Relaxed structures from a DFT study of a single Ru adatom on Ru(0001) with Ge in a quarter of its top layer

They can include metastable forms and reference structures, such as a clean host or a free molecule. Learned potentials proposed many of the starting structures, and made any amorphous part.

A clean slab (Ge4Ru60, net moment 10.1 μB), relaxed in r2SCAN+rVV10 with the first 32 atoms held:
64
Lattice="10.7864 0 0 5.3932 9.3413 0 0 0 21.9" pbc="T T F"
Ru 0 -0.001 2
Ru 2.696 -0.001 2
Ru 5.393 -0.001 2
Ru 8.09 -0.001 2
Ru 1.348 2.335 2
Ru 4.045 2.335 2
Ru 6.741 2.335 2
Ru 9.438 2.335 2
Ru 2.696 4.67 2
Ru 5.393 4.67 2
Ru 8.09 4.67 2
Ru 10.786 4.67 2
Ru 4.045 7.005 2
Ru 6.741 7.005 2
Ru 9.438 7.005 2
Ru 12.135 7.005 2
Ru 2.696 1.556 4.127
Ru 5.393 1.556 4.127
Ru 8.09 1.556 4.127
Ru 10.786 1.556 4.127
Ru 4.045 3.892 4.127
Ru 6.741 3.892 4.127
Ru 9.438 3.892 4.127
Ru 12.135 3.892 4.127
Ru 5.393 6.227 4.127
Ru 8.09 6.227 4.127
Ru 10.786 6.227 4.127
Ru 13.483 6.227 4.127
Ru 6.741 8.562 4.127
Ru 9.438 8.562 4.127
Ru 12.134 8.562 4.127
Ru 14.831 8.562 4.127
Ru 0 -0.001 6.238
Ru 2.696 0.008 6.233
Ru 5.393 -0.001 6.238
Ru 8.09 0.008 6.233
Ru 1.356 2.33 6.233
Ru 4.037 2.33 6.233
Ru 6.749 2.33 6.233
Ru 9.43 2.33 6.233
Ru 2.696 4.67 6.238
Ru 5.393 4.679 6.233
Ru 8.09 4.67 6.238
Ru 10.786 4.679 6.233
Ru 4.052 7.001 6.233
Ru 6.734 7.001 6.233
Ru 9.445 7.001 6.233
Ru 12.127 7.001 6.233
Ru 5.393 1.551 8.327
Ru 10.786 1.551 8.327
Ru 4.04 3.894 8.327
Ru 6.746 3.894 8.327
Ru 9.434 3.894 8.327
Ru 12.139 3.894 8.327
Ru 8.09 6.222 8.327
Ru 13.483 6.222 8.327
Ru 6.737 8.565 8.327
Ru 9.442 8.565 8.327
Ru 12.13 8.565 8.327
Ru 14.836 8.565 8.327
Ge 2.696 1.556 8.489
Ge 8.09 1.556 8.489
Ge 5.393 6.227 8.489
Ge 10.786 6.227 8.489

A clean slab (Ge4Ru60), relaxed in PBEsol with the first 32 atoms held:
64
Lattice="10.7644 0 0 5.3822 9.3222 0 0 0 21.8553" pbc="T T F"
Ru 0 -0.001 1.996
Ru 2.691 -0.001 1.996
Ru 5.382 -0.001 1.996
Ru 8.073 -0.001 1.996
Ru 1.345 2.33 1.996
Ru 4.037 2.33 1.996
Ru 6.728 2.33 1.996
Ru 9.419 2.33 1.996
Ru 2.691 4.66 1.996
Ru 5.382 4.66 1.996
Ru 8.073 4.66 1.996
Ru 10.764 4.66 1.996
Ru 4.036 6.991 1.996
Ru 6.728 6.991 1.996
Ru 9.419 6.991 1.996
Ru 12.11 6.991 1.996
Ru 2.691 1.553 4.118
Ru 5.382 1.553 4.118
Ru 8.073 1.553 4.118
Ru 10.764 1.553 4.118
Ru 4.036 3.884 4.118
Ru 6.728 3.884 4.118
Ru 9.419 3.884 4.118
Ru 12.11 3.884 4.118
Ru 5.382 6.214 4.118
Ru 8.073 6.214 4.118
Ru 10.764 6.214 4.118
Ru 13.455 6.214 4.118
Ru 6.728 8.545 4.118
Ru 9.419 8.545 4.118
Ru 12.11 8.545 4.118
Ru 14.801 8.545 4.118
Ru 0 -0.001 6.23
Ru 2.691 0.011 6.226
Ru 5.382 -0.001 6.23
Ru 8.073 0.011 6.226
Ru 1.356 2.324 6.226
Ru 4.026 2.324 6.226
Ru 6.738 2.324 6.226
Ru 9.408 2.324 6.226
Ru 2.691 4.66 6.23
Ru 5.382 4.672 6.226
Ru 8.073 4.66 6.23
Ru 10.764 4.672 6.226
Ru 4.047 6.985 6.226
Ru 6.717 6.985 6.226
Ru 9.429 6.985 6.226
Ru 12.1 6.985 6.226
Ru 5.382 1.553 8.297
Ru 10.764 1.553 8.297
Ru 4.036 3.884 8.297
Ru 6.728 3.884 8.297
Ru 9.418 3.884 8.297
Ru 12.11 3.884 8.297
Ru 8.073 6.214 8.297
Ru 13.455 6.214 8.297
Ru 6.727 8.545 8.297
Ru 9.419 8.545 8.297
Ru 12.109 8.545 8.297
Ru 14.801 8.545 8.297
Ge 2.691 1.553 8.478
Ge 8.073 1.553 8.478
Ge 5.382 6.214 8.478
Ge 10.764 6.214 8.478

A clean slab (Ge4Ru60), relaxed in RPBE with the first 32 atoms held:
64
Lattice="10.9376 0 0 5.4688 9.4723 0 0 0 22.207" pbc="T T F"
Ru 0 -0.001 2.028
Ru 2.734 -0.001 2.028
Ru 5.469 -0.001 2.028
Ru 8.203 -0.001 2.028
Ru 1.367 2.367 2.028
Ru 4.101 2.367 2.028
Ru 6.836 2.367 2.028
Ru 9.57 2.367 2.028
Ru 2.734 4.736 2.028
Ru 5.469 4.736 2.028
Ru 8.203 4.736 2.028
Ru 10.937 4.736 2.028
Ru 4.101 7.104 2.028
Ru 6.836 7.104 2.028
Ru 9.57 7.104 2.028
Ru 12.305 7.104 2.028
Ru 2.734 1.578 4.184
Ru 5.469 1.578 4.184
Ru 8.203 1.578 4.184
Ru 10.937 1.578 4.184
Ru 4.101 3.946 4.184
Ru 6.836 3.946 4.184
Ru 9.57 3.946 4.184
Ru 12.305 3.946 4.184
Ru 5.469 6.314 4.184
Ru 8.203 6.314 4.184
Ru 10.937 6.314 4.184
Ru 13.672 6.314 4.184
Ru 6.836 8.682 4.184
Ru 9.57 8.682 4.184
Ru 12.305 8.682 4.184
Ru 15.039 8.682 4.184
Ru 0 -0.001 6.328
Ru 2.734 0.013 6.325
Ru 5.469 -0.001 6.328
Ru 8.203 0.013 6.325
Ru 1.379 2.36 6.325
Ru 4.089 2.36 6.325
Ru 6.848 2.36 6.325
Ru 9.558 2.36 6.325
Ru 2.734 4.736 6.328
Ru 5.469 4.75 6.325
Ru 8.203 4.736 6.328
Ru 10.937 4.75 6.325
Ru 4.114 7.097 6.325
Ru 6.824 7.097 6.325
Ru 9.582 7.097 6.325
Ru 12.292 7.097 6.325
Ru 5.469 1.579 8.423
Ru 10.937 1.579 8.423
Ru 4.102 3.946 8.423
Ru 6.835 3.946 8.423
Ru 9.571 3.946 8.423
Ru 12.304 3.946 8.423
Ru 8.203 6.315 8.423
Ru 13.672 6.315 8.423
Ru 6.836 8.682 8.423
Ru 9.57 8.682 8.423
Ru 12.305 8.682 8.423
Ru 15.038 8.682 8.423
Ge 2.734 1.578 8.625
Ge 8.203 1.578 8.625
Ge 5.469 6.314 8.625
Ge 10.937 6.314 8.625
